Relaxed structures from a DFT study of SiCl4 adsorbed on Ni/Si-terminated NiSi(111) precovered with 2.6 Si per nm²

They can include metastable forms and reference structures, such as a clean host or a free molecule. Learned potentials proposed many of the starting structures, and made any amorphous part.

A slab (Ni42Si51), relaxed in rev-vdW-DF2 with the first 51 atoms held:
93
Lattice="12.2077 0 0 -3.6401 9.4845 0 0 0 25" pbc="T T F"
Si 10.925 0.632 6
Si 5.643 3.794 6
Si 0.36 6.955 6
Ni 10.224 2.833 6.214
Ni 4.942 5.995 6.214
Ni -0.341 9.156 6.214
Si 5.426 0.475 6.349
Si 0.144 3.637 6.349
Si 7.069 6.798 6.349
Si 1.746 1.488 6.425
Si 8.671 4.65 6.425
Si 3.389 7.811 6.425
Ni 3.874 2.291 6.56
Ni -1.409 5.453 6.56
Ni 5.516 8.614 6.56
Si 8.455 1.331 6.774
Si 3.172 4.492 6.774
Si -2.11 7.654 6.774
Ni 6.365 2.25 7.511
Ni 1.083 5.412 7.511
Ni 8.008 8.573 7.511
Ni -0.119 1.743 7.78
Ni 6.806 4.905 7.78
Ni 1.523 8.066 7.78
Si 9.998 2.662 8.517
Si 4.716 5.824 8.517
Si -0.567 8.985 8.517
Ni 2.372 1.702 8.731
Ni 9.297 4.863 8.731
Ni 4.015 8.025 8.731
Si 6.102 0.357 8.942
Si 4.499 2.505 8.866
Si 0.82 3.518 8.942
Si -0.783 5.667 8.866
Si 7.745 6.68 8.942
Si 6.142 8.828 8.866
Ni 8.229 1.16 9.077
Ni 2.947 4.321 9.077
Ni -2.336 7.483 9.077
Si 0.603 0.2 9.291
Si 7.528 3.361 9.291
Si 2.246 6.522 9.291
Ni 10.721 1.119 10.028
Ni 5.438 4.28 10.028
Ni 0.156 7.441 10.028
Ni 4.236 0.612 10.296
Ni -1.046 3.773 10.296
Ni 5.879 6.934 10.296
Si 2.147 1.531 11.033
Si 9.072 4.692 11.033
Si 3.789 7.854 11.033
Ni 6.742 0.564 11.227
Ni 1.46 3.726 11.227
Ni 8.385 6.887 11.227
Si 8.875 1.351 11.43
Si 5.19 2.381 11.435
Si 3.592 4.513 11.431
Si -0.092 5.543 11.435
Si -1.69 7.674 11.43
Si 6.833 8.704 11.435
Ni 0.388 0.018 11.608
Ni 7.313 3.18 11.608
Ni 2.031 6.34 11.608
Si -0.31 2.229 11.794
Si 6.614 5.391 11.795
Si 1.332 8.552 11.794
Ni 9.786 3.148 12.554
Ni 4.503 6.31 12.555
Ni -0.78 9.47 12.554
Ni 3.334 2.549 12.808
Ni -1.949 5.71 12.808
Ni 4.976 8.872 12.808
Si 6.557 0.324 13.547
Si 1.275 3.485 13.547
Si 8.201 6.648 13.547
Ni 5.728 2.453 13.72
Ni 0.445 5.614 13.72
Ni 7.37 8.776 13.72
Si 9.603 1.177 14.023
Ni -0.429 1.801 13.993
Si 7.887 2.906 13.993
Si 4.321 4.339 14.023
Ni 6.497 4.963 13.994
Si 2.604 6.067 13.994
Si -0.963 7.501 14.023
Ni 1.213 8.124 13.993
Si -2.678 9.23 13.993
Si 4.201 0.85 14.338
Si -1.082 4.011 14.34
Si 5.844 7.172 14.34
Si 2.031 1.671 14.89
Si 8.956 4.832 14.886
Si 3.674 7.992 14.886

A slab (Ni42Si51), relaxed in rev-vdW-DF2 with the first 51 atoms held:
93
Lattice="12.2077 0 0 -3.6401 9.4845 0 0 0 25" pbc="T T F"
Si 10.925 0.632 6
Si 5.643 3.794 6
Si 0.36 6.955 6
Ni 10.224 2.833 6.214
Ni 4.942 5.995 6.214
Ni -0.341 9.156 6.214
Si 5.426 0.475 6.349
Si 0.144 3.637 6.349
Si 7.069 6.798 6.349
Si 1.746 1.488 6.425
Si 8.671 4.65 6.425
Si 3.389 7.811 6.425
Ni 3.874 2.291 6.56
Ni -1.409 5.453 6.56
Ni 5.516 8.614 6.56
Si 8.455 1.331 6.774
Si 3.172 4.492 6.774
Si -2.11 7.654 6.774
Ni 6.365 2.25 7.511
Ni 1.083 5.412 7.511
Ni 8.008 8.573 7.511
Ni -0.119 1.743 7.78
Ni 6.806 4.905 7.78
Ni 1.523 8.066 7.78
Si 9.998 2.662 8.517
Si 4.716 5.824 8.517
Si -0.567 8.985 8.517
Ni 2.372 1.702 8.731
Ni 9.297 4.863 8.731
Ni 4.015 8.025 8.731
Si 6.102 0.357 8.942
Si 4.499 2.505 8.866
Si 0.82 3.518 8.942
Si -0.783 5.667 8.866
Si 7.745 6.68 8.942
Si 6.142 8.828 8.866
Ni 8.229 1.16 9.077
Ni 2.947 4.321 9.077
Ni -2.336 7.483 9.077
Si 0.603 0.2 9.291
Si 7.528 3.361 9.291
Si 2.246 6.522 9.291
Ni 10.721 1.119 10.028
Ni 5.438 4.28 10.028
Ni 0.156 7.441 10.028
Ni 4.236 0.612 10.296
Ni -1.046 3.773 10.296
Ni 5.879 6.934 10.296
Si 2.147 1.531 11.033
Si 9.072 4.692 11.033
Si 3.789 7.854 11.033
Ni 6.726 0.565 11.235
Ni 1.455 3.734 11.226
Ni 8.372 6.898 11.284
Si 8.849 1.355 11.406
Si 3.591 4.521 11.429
Si -0.087 5.553 11.429
Si -1.682 7.686 11.435
Si 6.83 8.703 11.382
Si 5.185 2.383 11.455
Ni 0.406 0.015 11.596
Ni 7.313 3.18 11.598
Ni 2.032 6.346 11.62
Si -0.312 2.231 11.79
Si 6.596 5.393 11.778
Si 1.331 8.562 11.81
Ni 2.869 0.006 12.576
Ni 9.741 3.109 12.599
Ni 4.496 6.316 12.573
Ni 3.319 2.57 12.815
Ni -1.936 5.73 12.791
Ni 4.97 8.865 12.804
Si 6.609 0.405 13.584
Si 1.244 3.501 13.554
Si 8.229 6.409 13.633
Ni 7.452 8.654 13.582
Ni 5.762 2.516 13.734
Ni 0.436 5.642 13.742
Si 9.733 1.016 13.861
Ni -0.36 1.762 13.978
Si 7.854 3.398 13.993
Si 4.249 4.348 14.038
Ni 6.366 5.052 13.973
Si 2.585 6.087 14.016
Si -0.973 7.492 14.04
Ni 1.212 8.17 14.013
Si -2.662 9.196 14.013
Si -1.123 4.09 14.234
Si 4.228 0.904 14.344
Si 5.872 7.23 14.354
Si 2.039 1.664 14.862
Si 3.67 8.005 14.857
Si 9.603 2.721 15.516

A slab (Cl4Ni42Si52), relaxed in rev-vdW-DF2 with the first 51 atoms held:
98
Lattice="12.2077 0 0 -3.6401 9.4845 0 0 0 27.5" pbc="T T F"
Si 10.925 0.632 6
Si 5.643 3.794 6
Si 0.36 6.955 6
Ni 10.224 2.833 6.214
Ni 4.942 5.995 6.214
Ni -0.341 9.156 6.214
Si 5.426 0.475 6.349
Si 0.144 3.637 6.349
Si 7.069 6.798 6.349
Si 1.746 1.488 6.425
Si 8.671 4.65 6.425
Si 3.389 7.811 6.425
Ni 3.874 2.291 6.56
Ni -1.409 5.453 6.56
Ni 5.516 8.614 6.56
Si 8.455 1.331 6.774
Si 3.172 4.492 6.774
Si -2.11 7.654 6.774
Ni 6.365 2.25 7.511
Ni 1.083 5.412 7.511
Ni 8.008 8.573 7.511
Ni -0.119 1.743 7.78
Ni 6.806 4.905 7.78
Ni 1.523 8.066 7.78
Si 9.998 2.662 8.517
Si 4.716 5.824 8.517
Si -0.567 8.985 8.517
Ni 2.372 1.702 8.731
Ni 9.297 4.863 8.731
Ni 4.015 8.025 8.731
Si 6.102 0.357 8.942
Si 4.499 2.505 8.866
Si 0.82 3.518 8.942
Si -0.783 5.667 8.866
Si 7.745 6.68 8.942
Si 6.142 8.828 8.866
Ni 8.229 1.16 9.077
Ni 2.947 4.321 9.077
Ni -2.336 7.483 9.077
Si 0.603 0.2 9.291
Si 7.528 3.361 9.291
Si 2.246 6.522 9.291
Ni 10.721 1.119 10.028
Ni 5.438 4.28 10.028
Ni 0.156 7.441 10.028
Ni 4.236 0.612 10.296
Ni -1.046 3.773 10.296
Ni 5.879 6.934 10.296
Si 2.147 1.531 11.033
Si 9.072 4.692 11.033
Si 3.789 7.854 11.033
Ni 6.742 0.563 11.23
Ni 1.458 3.725 11.229
Ni 8.385 6.887 11.228
Si 8.874 1.351 11.432
Si 5.191 2.38 11.435
Si 3.589 4.509 11.423
Si -0.092 5.543 11.436
Si -1.691 7.674 11.431
Si 6.831 8.704 11.436
Ni 0.386 0.017 11.608
Ni 7.313 3.18 11.608
Ni 2.03 6.341 11.609
Si -0.312 2.229 11.795
Si 6.618 5.391 11.789
Si 1.331 8.553 11.796
Ni 4.507 6.302 12.541
Ni 9.785 3.147 12.555
Ni -0.781 9.471 12.557
Ni 3.332 2.549 12.81
Ni -1.949 5.71 12.807
Ni 4.973 8.87 12.809
Si 6.56 0.324 13.556
Si 1.278 3.487 13.552
Si 8.194 6.644 13.55
Ni 5.726 2.455 13.717
Ni 0.449 5.615 13.721
Ni 7.366 8.774 13.722
Si 9.599 1.177 14.026
Ni -0.431 1.8 13.993
Si 7.885 2.912 13.994
Si 4.316 4.342 14.007
Ni 6.489 4.964 13.983
Si 2.609 6.086 13.993
Si -0.962 7.497 14.025
Ni 1.21 8.127 13.995
Si -2.683 9.222 13.993
Si 4.202 0.85 14.34
Si -1.078 4.011 14.338
Si 5.831 7.174 14.331
Si 2.029 1.659 14.879
Si 8.961 4.832 14.89
Si 3.667 8.008 14.926
Cl 6.403 2.017 17.492
Cl 3.643 3.887 17.592
Cl 6.632 5.313 17.909
Si 5.529 3.654 18.335
Cl 5.43 3.402 20.351

A slab (Cl4Ni42Si52), relaxed in rev-vdW-DF2 with the first 51 atoms held:
98
Lattice="12.2077 0 0 -3.6401 9.4845 0 0 0 27.5" pbc="T T F"
Si 10.925 0.632 6
Si 5.643 3.794 6
Si 0.36 6.955 6
Ni 10.224 2.833 6.214
Ni 4.942 5.995 6.214
Ni -0.341 9.156 6.214
Si 5.426 0.475 6.349
Si 0.144 3.637 6.349
Si 7.069 6.798 6.349
Si 1.746 1.488 6.425
Si 8.671 4.65 6.425
Si 3.389 7.811 6.425
Ni 3.874 2.291 6.56
Ni -1.409 5.453 6.56
Ni 5.516 8.614 6.56
Si 8.455 1.331 6.774
Si 3.172 4.492 6.774
Si -2.11 7.654 6.774
Ni 6.365 2.25 7.511
Ni 1.083 5.412 7.511
Ni 8.008 8.573 7.511
Ni -0.119 1.743 7.78
Ni 6.806 4.905 7.78
Ni 1.523 8.066 7.78
Si 9.998 2.662 8.517
Si 4.716 5.824 8.517
Si -0.567 8.985 8.517
Ni 2.372 1.702 8.731
Ni 9.297 4.863 8.731
Ni 4.015 8.025 8.731
Si 6.102 0.357 8.942
Si 4.499 2.505 8.866
Si 0.82 3.518 8.942
Si -0.783 5.667 8.866
Si 7.745 6.68 8.942
Si 6.142 8.828 8.866
Ni 8.229 1.16 9.077
Ni 2.947 4.321 9.077
Ni -2.336 7.483 9.077
Si 0.603 0.2 9.291
Si 7.528 3.361 9.291
Si 2.246 6.522 9.291
Ni 10.721 1.119 10.028
Ni 5.438 4.28 10.028
Ni 0.156 7.441 10.028
Ni 4.236 0.612 10.296
Ni -1.046 3.773 10.296
Ni 5.879 6.934 10.296
Si 2.147 1.531 11.033
Si 9.072 4.692 11.033
Si 3.789 7.854 11.033
Ni 6.741 0.563 11.229
Ni 1.46 3.726 11.227
Ni 8.385 6.886 11.23
Si 8.872 1.348 11.424
Si 5.191 2.382 11.436
Si 3.592 4.513 11.431
Si -0.094 5.542 11.436
Si -1.691 7.674 11.432
Si 6.833 8.703 11.435
Ni 0.388 0.018 11.608
Ni 7.313 3.18 11.609
Ni 2.029 6.34 11.608
Si -0.307 2.229 11.789
Si 6.614 5.391 11.796
Si 1.331 8.552 11.795
Ni 9.789 3.141 12.542
Ni 4.501 6.31 12.557
Ni -0.781 9.471 12.556
Ni 3.334 2.549 12.807
Ni -1.952 5.708 12.809
Ni 4.975 8.872 12.81
Si 1.27 3.482 13.549
Si 6.561 0.325 13.552
Si 8.203 6.647 13.555
Ni 5.732 2.454 13.721
Ni 0.441 5.613 13.722
Ni 7.368 8.778 13.716
Si 9.6 1.181 14.008
Ni -0.436 1.802 13.983
Si 7.892 2.924 13.994
Si 4.321 4.336 14.025
Ni 6.493 4.965 13.995
Si 2.6 6.06 13.993
Si -0.965 7.5 14.026
Ni 1.212 8.123 13.993
Si -2.681 9.233 13.994
Si 4.207 0.849 14.338
Si -1.093 4.012 14.332
Si 5.845 7.173 14.341
Si 2.038 1.669 14.886
Si 8.951 4.847 14.925
Si 3.671 7.982 14.88
Cl 8.132 8.283 17.48
Cl 9.007 0.659 17.607
Cl -0.215 2.093 17.912
Si 10.898 0.428 18.337
Cl 10.815 0.166 20.352

A slab (Cl4Ni42Si52), relaxed in rev-vdW-DF2 with the first 51 atoms held:
98
Lattice="12.2077 0 0 -3.6401 9.4845 0 0 0 27.5" pbc="T T F"
Si 10.925 0.632 6
Si 5.643 3.794 6
Si 0.36 6.955 6
Ni 10.224 2.833 6.214
Ni 4.942 5.995 6.214
Ni -0.341 9.156 6.214
Si 5.426 0.475 6.349
Si 0.144 3.637 6.349
Si 7.069 6.798 6.349
Si 1.746 1.488 6.425
Si 8.671 4.65 6.425
Si 3.389 7.811 6.425
Ni 3.874 2.291 6.56
Ni -1.409 5.453 6.56
Ni 5.516 8.614 6.56
Si 8.455 1.331 6.774
Si 3.172 4.492 6.774
Si -2.11 7.654 6.774
Ni 6.365 2.25 7.511
Ni 1.083 5.412 7.511
Ni 8.008 8.573 7.511
Ni -0.119 1.743 7.78
Ni 6.806 4.905 7.78
Ni 1.523 8.066 7.78
Si 9.998 2.662 8.517
Si 4.716 5.824 8.517
Si -0.567 8.985 8.517
Ni 2.372 1.702 8.731
Ni 9.297 4.863 8.731
Ni 4.015 8.025 8.731
Si 6.102 0.357 8.942
Si 4.499 2.505 8.866
Si 0.82 3.518 8.942
Si -0.783 5.667 8.866
Si 7.745 6.68 8.942
Si 6.142 8.828 8.866
Ni 8.229 1.16 9.077
Ni 2.947 4.321 9.077
Ni -2.336 7.483 9.077
Si 0.603 0.2 9.291
Si 7.528 3.361 9.291
Si 2.246 6.522 9.291
Ni 10.721 1.119 10.028
Ni 5.438 4.28 10.028
Ni 0.156 7.441 10.028
Ni 4.236 0.612 10.296
Ni -1.046 3.773 10.296
Ni 5.879 6.934 10.296
Si 2.147 1.531 11.033
Si 9.072 4.692 11.033
Si 3.789 7.854 11.033
Ni 6.743 0.564 11.227
Ni 1.46 3.725 11.229
Ni 8.384 6.886 11.229
Si 8.875 1.351 11.431
Si 5.189 2.381 11.436
Si 3.592 4.512 11.432
Si -0.092 5.541 11.434
Si -1.693 7.671 11.425
Si 6.834 8.705 11.435
Ni 0.389 0.018 11.61
Ni 7.312 3.179 11.608
Ni 2.031 6.341 11.607
Si -0.311 2.23 11.796
Si 6.614 5.39 11.794
Si 1.335 8.552 11.789
Ni -0.776 9.464 12.544
Ni 9.784 3.147 12.556
Ni 4.502 6.309 12.556
Ni 3.332 2.546 12.809
Ni -1.949 5.71 12.81
Ni 4.978 8.871 12.806
Si 6.553 0.321 13.548
Si 1.278 3.485 13.553
Si 8.204 6.647 13.551
Ni 5.724 2.45 13.722
Ni 0.443 5.615 13.716
Ni 7.375 8.775 13.72
Si 9.605 1.173 14.025
Ni -0.431 1.802 13.994
Si 7.883 2.898 13.993
Si 4.318 4.337 14.026
Ni 6.495 4.96 13.992
Si 2.602 6.069 13.993
Si -0.964 7.503 14.011
Ni 1.209 8.124 13.984
Si -2.673 9.244 13.995
Si 4.192 0.849 14.334
Si -1.079 4.01 14.341
Si 5.851 7.17 14.338
Si 2.027 1.683 14.92
Si 8.955 4.819 14.88
Si 3.682 7.989 14.881
Cl 1.327 5.008 17.463
Cl -1.456 6.839 17.634
Cl 1.516 8.3 17.931
Si 0.443 6.619 18.345
Cl 0.379 6.332 20.358

A slab (Cl4Ni42Si52), relaxed in rev-vdW-DF2 with the first 51 atoms held:
98
Lattice="12.2077 0 0 -3.6401 9.4845 0 0 0 27.5" pbc="T T F"
Si 10.925 0.632 6
Si 5.643 3.794 6
Si 0.36 6.955 6
Ni 10.224 2.833 6.214
Ni 4.942 5.995 6.214
Ni -0.341 9.156 6.214
Si 5.426 0.475 6.349
Si 0.144 3.637 6.349
Si 7.069 6.798 6.349
Si 1.746 1.488 6.425
Si 8.671 4.65 6.425
Si 3.389 7.811 6.425
Ni 3.874 2.291 6.56
Ni -1.409 5.453 6.56
Ni 5.516 8.614 6.56
Si 8.455 1.331 6.774
Si 3.172 4.492 6.774
Si -2.11 7.654 6.774
Ni 6.365 2.25 7.511
Ni 1.083 5.412 7.511
Ni 8.008 8.573 7.511
Ni -0.119 1.743 7.78
Ni 6.806 4.905 7.78
Ni 1.523 8.066 7.78
Si 9.998 2.662 8.517
Si 4.716 5.824 8.517
Si -0.567 8.985 8.517
Ni 2.372 1.702 8.731
Ni 9.297 4.863 8.731
Ni 4.015 8.025 8.731
Si 6.102 0.357 8.942
Si 4.499 2.505 8.866
Si 0.82 3.518 8.942
Si -0.783 5.667 8.866
Si 7.745 6.68 8.942
Si 6.142 8.828 8.866
Ni 8.229 1.16 9.077
Ni 2.947 4.321 9.077
Ni -2.336 7.483 9.077
Si 0.603 0.2 9.291
Si 7.528 3.361 9.291
Si 2.246 6.522 9.291
Ni 10.721 1.119 10.028
Ni 5.438 4.28 10.028
Ni 0.156 7.441 10.028
Ni 4.236 0.612 10.296
Ni -1.046 3.773 10.296
Ni 5.879 6.934 10.296
Si 2.147 1.531 11.033
Si 9.072 4.692 11.033
Si 3.789 7.854 11.033
Ni 6.742 0.564 11.228
Ni 1.459 3.725 11.23
Ni 8.383 6.886 11.229
Si 8.874 1.351 11.431
Si 5.189 2.381 11.436
Si 3.592 4.512 11.432
Si -0.092 5.541 11.435
Si -1.694 7.671 11.423
Si 6.833 8.705 11.436
Ni 0.388 0.019 11.609
Ni 7.311 3.179 11.608
Ni 2.031 6.341 11.608
Si -0.311 2.23 11.796
Si 6.613 5.391 11.795
Si 1.336 8.552 11.788
Ni -0.776 9.464 12.54
Ni 9.784 3.148 12.557
Ni 4.502 6.309 12.555
Ni 3.331 2.548 12.809
Ni -1.951 5.711 12.809
Ni 4.976 8.872 12.808
Si 6.552 0.321 13.551
Si 1.278 3.486 13.556
Si 8.203 6.649 13.552
Ni 5.723 2.452 13.722
Ni 0.443 5.617 13.717
Ni 7.373 8.777 13.721
Si 9.603 1.175 14.026
Ni -0.433 1.804 13.995
Si 7.882 2.9 13.993
Si 4.317 4.339 14.026
Ni 6.494 4.962 13.993
Si 2.602 6.074 13.995
Si -0.966 7.505 14.004
Ni 1.206 8.126 13.983
Si -2.674 9.249 13.992
Si 4.188 0.852 14.33
Si -1.081 4.012 14.34
Si 5.847 7.173 14.338
Si 2.025 1.686 14.928
Si 8.954 4.821 14.881
Si 3.678 7.994 14.891
Cl 1.045 5.227 17.506
Cl -1.684 7.144 17.573
Cl 1.327 8.52 17.904
Si 0.193 6.884 18.332
Cl 0.072 6.647 20.349

A slab (Cl4Ni42Si52), relaxed in rev-vdW-DF2 with the first 51 atoms held:
98
Lattice="12.2077 0 0 -3.6401 9.4845 0 0 0 27.5" pbc="T T F"
Si 10.925 0.632 6
Si 5.643 3.794 6
Si 0.36 6.955 6
Ni 10.224 2.833 6.214
Ni 4.942 5.995 6.214
Ni -0.341 9.156 6.214
Si 5.426 0.475 6.349
Si 0.144 3.637 6.349
Si 7.069 6.798 6.349
Si 1.746 1.488 6.425
Si 8.671 4.65 6.425
Si 3.389 7.811 6.425
Ni 3.874 2.291 6.56
Ni -1.409 5.453 6.56
Ni 5.516 8.614 6.56
Si 8.455 1.331 6.774
Si 3.172 4.492 6.774
Si -2.11 7.654 6.774
Ni 6.365 2.25 7.511
Ni 1.083 5.412 7.511
Ni 8.008 8.573 7.511
Ni -0.119 1.743 7.78
Ni 6.806 4.905 7.78
Ni 1.523 8.066 7.78
Si 9.998 2.662 8.517
Si 4.716 5.824 8.517
Si -0.567 8.985 8.517
Ni 2.372 1.702 8.731
Ni 9.297 4.863 8.731
Ni 4.015 8.025 8.731
Si 6.102 0.357 8.942
Si 4.499 2.505 8.866
Si 0.82 3.518 8.942
Si -0.783 5.667 8.866
Si 7.745 6.68 8.942
Si 6.142 8.828 8.866
Ni 8.229 1.16 9.077
Ni 2.947 4.321 9.077
Ni -2.336 7.483 9.077
Si 0.603 0.2 9.291
Si 7.528 3.361 9.291
Si 2.246 6.522 9.291
Ni 10.721 1.119 10.028
Ni 5.438 4.28 10.028
Ni 0.156 7.441 10.028
Ni 4.236 0.612 10.296
Ni -1.046 3.773 10.296
Ni 5.879 6.934 10.296
Si 2.147 1.531 11.033
Si 9.072 4.692 11.033
Si 3.789 7.854 11.033
Ni 6.742 0.563 11.229
Ni 1.459 3.725 11.229
Ni 8.385 6.887 11.228
Si 8.874 1.35 11.432
Si 5.191 2.38 11.434
Si 3.59 4.51 11.425
Si -0.092 5.543 11.435
Si -1.69 7.674 11.431
Si 6.832 8.704 11.436
Ni 0.387 0.017 11.608
Ni 7.313 3.18 11.607
Ni 2.031 6.341 11.61
Si -0.311 2.229 11.794
Si 6.618 5.391 11.789
Si 1.331 8.553 11.796
Ni 4.506 6.303 12.544
Ni 9.785 3.147 12.554
Ni -0.781 9.471 12.557
Ni 3.333 2.549 12.81
Ni -1.948 5.71 12.807
Ni 4.974 8.87 12.809
Si 8.196 6.643 13.549
Si 6.561 0.324 13.554
Si 1.277 3.486 13.55
Ni 5.726 2.454 13.716
Ni 0.449 5.614 13.721
Ni 7.367 8.774 13.721
Si 9.6 1.177 14.026
Ni -0.43 1.799 13.992
Si 7.885 2.911 13.992
Si 4.318 4.341 14.011
Ni 6.49 4.963 13.983
Si 2.608 6.082 13.995
Si -0.961 7.497 14.024
Ni 1.212 8.125 13.995
Si -2.682 9.22 13.993
Si 4.204 0.849 14.341
Si -1.077 4.009 14.338
Si 5.834 7.173 14.333
Si 2.029 1.658 14.879
Si 8.963 4.83 14.887
Si 3.67 8.005 14.919
Cl 6.628 1.967 17.475
Cl 3.782 3.695 17.635
Cl 6.697 5.27 17.908
Si 5.689 3.554 18.342
Cl 5.64 3.286 20.358
